Relaxed structures: Im-3m Ta(110) on Pnma Ir2Si(010)

11 cells of Ta(110) on 2 of Ir2Si(010), with [1-13] along [100]; the film is strained by −1.0% and −3.6% in the plane and +2.7% along its normal. The learned potential PET-MAD placed the film on the substrate, for up to three pairs of terminations. DFT then relaxed up to 6 Å on each side of the interface, with the rest of the substrate held and the rest of the film rigid, and the same atoms of each slab alone.

The interface (Ir48Si24Ta55), relaxed in r2SCAN+rVV10:
127
Lattice="5.2647 0 0 0 15.2913 0 0 0 35.84" pbc="T T F"
Si 3.662 4.52 7.073
Si 1.029 6.944 7.07
Si 3.662 12.165 7.073
Si 1.029 14.59 7.07
Ir 0.088 1.531 7.183
Ir 2.719 2.288 7.182
Ir 0.838 4.392 7.158
Ir 3.469 7.077 7.158
Ir 0.088 9.177 7.183
Ir 2.719 9.934 7.182
Ir 0.838 12.038 7.158
Ir 3.469 14.723 7.158
Ir 1.758 0.502 9.125
Si 4.168 0.748 9.07
Si 1.532 3.071 9.07
Ir 4.388 3.322 9.13
Ir 2.515 5.404 9.104
Ir 5.148 6.066 9.107
Ir 1.758 8.148 9.125
Si 4.168 8.394 9.07
Si 1.532 10.717 9.07
Ir 4.388 10.968 9.13
Ir 2.515 13.049 9.104
Ir 5.148 13.712 9.107
Ir 0.116 1.551 11.06
Ir 2.747 2.275 11.06
Ir 0.857 4.373 11.088
Si 3.695 4.596 11.09
Si 1.063 6.875 11.09
Ir 3.487 7.098 11.088
Ir 0.116 9.197 11.06
Ir 2.747 9.921 11.06
Ir 0.857 12.019 11.088
Si 3.695 12.242 11.09
Si 1.063 14.52 11.09
Ir 3.487 14.744 11.088
Ir 1.776 8.215 13.034
Ir 4.43 10.896 13.045
Ir 1.757 0.567 13.101
Si 4.148 0.771 13.093
Si 1.508 3.03 13.089
Ir 4.365 3.237 13.082
Ir 2.487 5.348 13.075
Ir 5.139 6.092 13.056
Si 4.199 8.423 13.05
Si 1.569 10.686 13.057
Ir 2.524 13.009 13.059
Ir 5.136 13.76 13.082
Ir 3.479 7.098 14.969
Ir 2.826 9.914 15.023
Ir 0.897 12.03 14.998
Ir 0.026 1.522 15.095
Ir 2.661 2.285 15.133
Ir 0.781 4.384 15.066
Si 3.672 4.628 15.072
Si 1.119 6.845 15.057
Ir 0.173 9.161 15.056
Si 3.797 12.228 15.068
Si 1.073 14.481 15.086
Ir 3.457 14.66 15.114
Si 1.65 10.638 16.913
Si 4.058 0.758 17.05
Ir 1.891 8.208 17.027
Si 4.25 8.394 17.033
Ir 1.605 0.531 17.107
Si 1.554 3.131 17.143
Ir 4.346 3.312 17.065
Ir 2.463 5.425 17.111
Ir 5.101 6.166 17.064
Ir 4.553 10.886 17.07
Ir 2.527 12.862 17.145
Ir 5.134 13.681 17.201
Ta 3.279 6.904 19.262
Ta 0.672 8.286 19.306
Ta 3.469 9.727 19.273
Ta 2.584 1.394 19.35
Ta 0.146 2.642 19.388
Ta 2.991 4.117 19.378
Ta 0.535 5.431 19.365
Ta 1.163 11.174 19.366
Ta 4.123 12.519 19.375
Ta 1.842 13.931 19.408
Ta 4.852 15.233 19.43
Ta 1.891 6.23 21.725
Ta 4.683 7.592 21.707
Ta 2.239 9 21.706
Ta 5.096 10.389 21.727
Ta 2.735 11.78 21.739
Ta 0.983 0.668 21.787
Ta 3.856 2.051 21.769
Ta 1.46 3.457 21.781
Ta 4.31 4.825 21.77
Ta 0.384 13.183 21.799
Ta 3.314 14.567 21.787
Ta 2.336 1.36 24.15
Ta 5.208 2.75 24.15
Ta 2.815 4.14 24.15
Ta 0.422 5.53 24.15
Ta 3.293 6.92 24.15
Ta 0.9 8.31 24.15
Ta 3.772 9.701 24.15
Ta 1.379 11.091 24.15
Ta 4.25 12.481 24.15
Ta 1.857 13.871 24.15
Ta 4.729 15.261 24.15
Ta 0.9 0.665 26.563
Ta 3.772 2.055 26.563
Ta 1.379 3.445 26.563
Ta 4.25 4.836 26.563
Ta 1.857 6.226 26.563
Ta 4.729 7.616 26.563
Ta 2.336 9.006 26.563
Ta 5.208 10.396 26.563
Ta 2.815 11.786 26.563
Ta 0.422 13.176 26.563
Ta 3.293 14.566 26.563
Ta 2.335 1.356 28.839
Ta 5.207 2.746 28.839
Ta 2.814 4.136 28.839
Ta 0.421 5.526 28.839
Ta 3.292 6.917 28.839
Ta 0.899 8.307 28.839
Ta 3.771 9.697 28.839
Ta 1.378 11.087 28.839
Ta 4.249 12.477 28.839
Ta 1.856 13.867 28.839
Ta 4.728 15.257 28.839

The strained slab of Im-3m Ta(110) alone (Ta55), relaxed in r2SCAN+rVV10:
55
Lattice="5.2647 0 0 0 15.2913 0 0 0 22.4" pbc="T T F"
Ta 2.303 1.242 6.498
Ta 5.175 2.632 6.498
Ta 2.781 4.022 6.498
Ta 0.389 5.412 6.498
Ta 3.26 6.803 6.498
Ta 0.867 8.193 6.498
Ta 3.739 9.583 6.498
Ta 1.346 10.973 6.498
Ta 4.217 12.363 6.498
Ta 1.824 13.753 6.498
Ta 4.696 15.143 6.498
Ta 0.867 0.546 8.815
Ta 3.739 1.936 8.815
Ta 1.346 3.326 8.816
Ta 4.217 4.716 8.815
Ta 1.824 6.107 8.815
Ta 4.696 7.497 8.816
Ta 2.303 8.887 8.815
Ta 5.175 10.277 8.816
Ta 2.781 11.667 8.816
Ta 0.388 13.057 8.815
Ta 3.26 14.447 8.816
Ta 2.303 1.241 11.202
Ta 5.175 2.631 11.202
Ta 2.782 4.021 11.202
Ta 0.389 5.412 11.202
Ta 3.26 6.802 11.202
Ta 0.867 8.192 11.202
Ta 3.739 9.582 11.202
Ta 1.346 10.972 11.202
Ta 4.218 12.362 11.202
Ta 1.825 13.752 11.202
Ta 4.696 15.142 11.202
Ta 0.867 0.547 13.615
Ta 3.739 1.937 13.615
Ta 1.346 3.327 13.615
Ta 4.218 4.717 13.615
Ta 1.825 6.107 13.615
Ta 4.696 7.497 13.615
Ta 2.303 8.887 13.615
Ta 5.175 10.277 13.615
Ta 2.782 11.668 13.615
Ta 0.389 13.058 13.615
Ta 3.26 14.448 13.615
Ta 2.302 1.237 15.891
Ta 5.174 2.628 15.891
Ta 2.781 4.018 15.891
Ta 0.388 5.408 15.891
Ta 3.259 6.798 15.891
Ta 0.866 8.188 15.891
Ta 3.738 9.578 15.891
Ta 1.345 10.968 15.891
Ta 4.216 12.358 15.891
Ta 1.823 13.749 15.891
Ta 4.695 15.139 15.891
